Relaxed structures from a DFT study of an O vacancy near the interface of amorphous Al2O3 on amorphous In3GaZn2O8

They can include metastable forms and reference structures, such as a clean host or a free molecule. Learned potentials proposed many of the starting structures, and made any amorphous part.

A reaction's end (Al52Ga10HIn30O157Zn20, charge +1), relaxed in HSE06:
270
Lattice="11 0 0 0 11 0 0 0 26.1985" pbc="T T T"
O 7.531 9.463 0.246
O 0.326 10.052 0.204
In 8.247 3.52 0.387
O 5.532 7.172 0.618
In 2.572 3.741 0.654
Zn 6.928 0.225 0.8
Zn 3.6 0.327 0.767
O 9.236 5.161 1.039
Ga 5.735 5.288 1.044
O 5.984 3.192 1.145
In 3.465 7.454 1.092
O 1.314 7.701 1.143
In 9.381 9.093 1.063
O 3.861 5.212 1.414
In 0.094 6.004 1.413
Zn 0.056 2.411 1.609
O 9.186 2.252 1.699
O 3.267 9.661 1.743
O 3.302 2.027 1.918
Zn 1.329 9.704 1.944
O 1.051 3.959 2.288
O 5.852 0.127 2.432
O 9.455 7.489 2.388
O 0.861 0.778 2.562
O 8.852 10.502 2.559
Zn 8.457 5.731 2.727
In 5.348 2.129 2.776
O 6.516 5.649 2.759
O 3.923 7.251 3.154
Zn 4.102 5.157 3.404
Ga 10.319 0.081 3.49
Ga 2.338 1.522 3.459
Zn 8.877 2.719 3.52
O 0.559 6.486 3.615
O 0.241 9.431 3.627
In 4.256 9.436 3.57
O 7.161 1.973 3.934
O 9.44 4.495 4.035
Ga 10.198 7.729 4.085
In 7.25 10.694 4.119
O 4.702 3.495 4.21
O 6.123 8.928 4.207
O 3.512 0.333 4.283
In 0.635 4.422 4.33
Zn 2.309 7.085 4.272
O 10.047 1.487 4.594
In 6.383 6.89 4.562
O 2.645 5.255 4.829
O 1.776 2.557 4.881
O 8.513 7.119 4.962
O 2.925 8.68 5.217
Zn 1.163 9.462 5.377
O 8.825 10.174 5.537
In 6.331 2.874 5.611
O 6.838 4.985 5.677
O 10.803 8.089 5.881
Zn 4.326 0.499 6.021
O 6.351 0.5 5.965
In 3.172 3.831 6.143
In 8.938 4.994 6.053
O 0.082 4.824 6.336
O 5.165 6.943 6.285
In 9.14 1.052 6.437
Zn 1.194 1.54 6.493
O 4.555 2.366 6.633
O 8.139 2.954 6.749
In 8.824 8.393 6.736
O 1.223 10.62 6.865
Zn 0.335 6.576 7.066
In 3.858 8.267 7.092
Zn 5.864 5.464 7.312
O 10.64 1.866 7.523
O 9.31 6.448 7.635
O 4.306 10.3 7.597
O 2.147 2.824 7.713
O 1.727 7.777 7.875
O 7.152 8.763 7.879
O 4.158 4.697 8.044
In 6.414 10.777 7.969
Ga 0.92 9.489 8.239
O 8.326 0.564 8.334
In 4.02 2.526 8.7
In 7.781 2.784 8.845
In 0.397 3.091 8.941
O 6.835 4.809 8.915
O 10.169 9.236 8.875
O 5.957 1.711 8.979
O 4.316 8.029 9.178
Zn 8.631 5.608 9.264
O 9.492 3.846 9.636
In 6.481 8.11 9.711
Zn 2.195 7.545 9.812
O 1.819 9.677 9.86
In 3.958 10.115 9.859
O 3.259 1.073 9.982
In 4.666 5.253 9.985
O 6.074 10.131 10.139
In 9.275 10.998 10.051
O 10.829 1.347 10.357
O 1.68 3.782 10.418
O 8.431 7.251 10.386
Ga 10.093 8.088 10.393
O 0.453 6.933 10.63
Zn 1.516 0.481 10.669
O 4.56 3.311 10.716
O 8.038 1.674 10.838
Zn 5.997 1.605 10.949
O 3.117 6.359 11.037
O 5.896 6.531 11.032
In 9.648 2.644 11.641
Ga 2.924 2.872 11.563
O 9.791 9.541 11.573
In 1.337 5.378 11.855
O 3.803 9.569 12.04
Zn 7.657 6.848 12.18
O 2.038 1.408 12.308
H 6.819 4.503 12.294
In 4.437 7.488 12.269
O 10.616 4.155 12.481
O 5.517 1.222 12.729
O 7.602 4.864 12.716
O 6.275 8.414 12.748
O 2.848 4.19 12.842
Zn 5.604 10.32 12.841
O 10.06 1.39 13.375
Ga 9.933 9.046 13.374
O 8.74 7.627 13.612
Ga 0.889 1.454 13.709
In 2.523 9.483 13.691
O 0.646 8.465 13.767
O 0.885 5.75 13.965
O 3.423 7.57 14.008
Ga 5.662 2.367 14.206
Al 10.971 4.307 14.184
Zn 3.948 4.155 14.372
Al 7.859 4.339 14.407
O 7.574 2.622 14.514
O 1.438 10.984 14.614
In 7.111 8.465 14.665
O 6.354 10.361 14.708
O 0.935 2.956 14.752
O 9.409 9.981 14.91
O 9.477 4.709 15.04
Al 0.783 7.141 14.951
In 9.04 1.152 15.223
O 7.231 5.658 15.431
O 4.056 5.714 15.85
O 3.096 9.375 15.763
O 10.291 7.307 15.912
Al 3.651 7.611 15.853
O 5.243 1.556 15.959
O 5.617 7.646 15.988
Al 8.907 6.197 16.104
O 1.955 6.872 16.207
Al 6.124 0.061 16.282
O 2.981 3.503 16.334
Al 1.866 10.527 16.328
Al 9.809 8.983 16.353
Al 1.203 2.671 16.539
Al 5.716 5.826 16.457
O 10.335 2.137 16.634
O 8.143 8.225 16.648
Al 2.405 5.191 16.694
O 7.809 0.402 16.793
O 2.007 1.158 16.925
Al 4.516 2.83 16.99
O 0.317 9.745 16.968
O 0.629 4.339 17.063
O 5.709 4.154 17.25
Al 9.776 3.621 17.444
O 5.532 9.822 17.403
Al 6.528 8.232 17.529
O 8.87 5.189 17.564
O 8.033 2.901 17.846
O 3.861 7.742 17.877
O 6.581 6.381 18.012
Al 7.243 4.46 18.145
O 2.605 10.272 18.227
Al 4.097 9.404 18.339
Al 7.896 1.243 18.357
O 4.175 2.025 18.493
O 2.546 5.319 18.451
Al 0.843 9.638 18.703
Al 2.512 1.147 18.755
O 1.401 2.601 18.828
Al 2.704 6.974 18.965
Al 1.105 4.401 19.097
O 6.454 0.625 19.176
O 10.175 3.511 19.216
O 1.324 8.015 19.177
O 6.819 8.543 19.263
O 10.147 9.113 19.273
O 9.326 0.896 19.353
O 0.025 5.773 19.459
O 0.792 0.234 19.573
Al 10.87 1.877 19.573
Al 7.196 6.811 19.736
O 7.481 4.768 19.898
Al 10.653 7.458 19.922
Al 5.052 1.561 19.996
Al 9.419 5.064 19.979
O 8.911 6.831 20.047
O 4.516 9.387 20.136
Al 6.358 10.015 20.297
Al 9.466 10.374 20.266
O 3.32 0.905 20.441
O 3.418 6.8 20.562
O 1.824 4.34 20.914
O 5.911 6.415 20.907
O 5.888 2.861 20.983
O 7.955 10.238 21.065
O 0.423 1.922 21.299
Al 6.107 4.658 21.349
Al 4.806 7.795 21.306
O 5.55 0.392 21.395
Al 0.943 0.21 21.484
Al 3.77 10.495 21.493
O 9.82 4.655 21.649
O 0.129 7.447 21.633
O 2.054 9.833 21.551
Al 2.925 5.523 21.663
O 10.395 10.426 21.739
O 6.145 8.826 21.96
Al 1.355 3.123 22.1
O 4.336 4.593 22.232
Al 6.487 1.706 22.313
Al 1.674 8.173 22.397
Al 0.087 5.776 22.538
O 3.602 8.296 22.586
O 8.145 2.31 22.701
Al 7.531 9.602 22.652
O 7.156 4.865 22.849
O 1.863 6.328 22.816
O 2.733 2.43 23.025
Al 8.799 4.117 22.993
O 0.621 4.071 23.344
O 3.956 10.929 23.297
O 0.997 0.423 23.437
Al 10.417 10.002 23.431
Al 4.118 3.407 23.529
O 8.944 8.911 23.466
O 7.008 0.099 23.568
O 5.558 2.39 23.698
O 9.78 5.898 23.769
Al 2.627 0.869 23.886
O 0.71 8.814 23.863
O 4.968 6.451 24.096
Al 6.512 5.772 24.246
Al 4.101 7.916 24.216
Al 8.518 1.506 24.26
Al 5.388 10.81 24.342
Al 9.203 7.39 24.412
O 9.807 0.322 24.562
O 9.326 3.364 24.609
O 7.511 7.126 24.84
O 5.343 9.107 24.814
Al 0.059 3.826 24.969
O 3.988 3.382 25.311
Al 0.509 0.587 25.354
O 2.777 8.046 25.351
O 2.326 0.6 25.557
Al 5.663 2.574 25.598
O 6.574 4.629 25.595
Al 0.978 8.401 25.622
O 7.437 1.791 25.651
O 5.17 0.756 25.833
O 10.221 7.772 25.791
Al 6.5 8.214 25.818
O 0.438 2.307 25.853
O 1.001 4.916 25.988
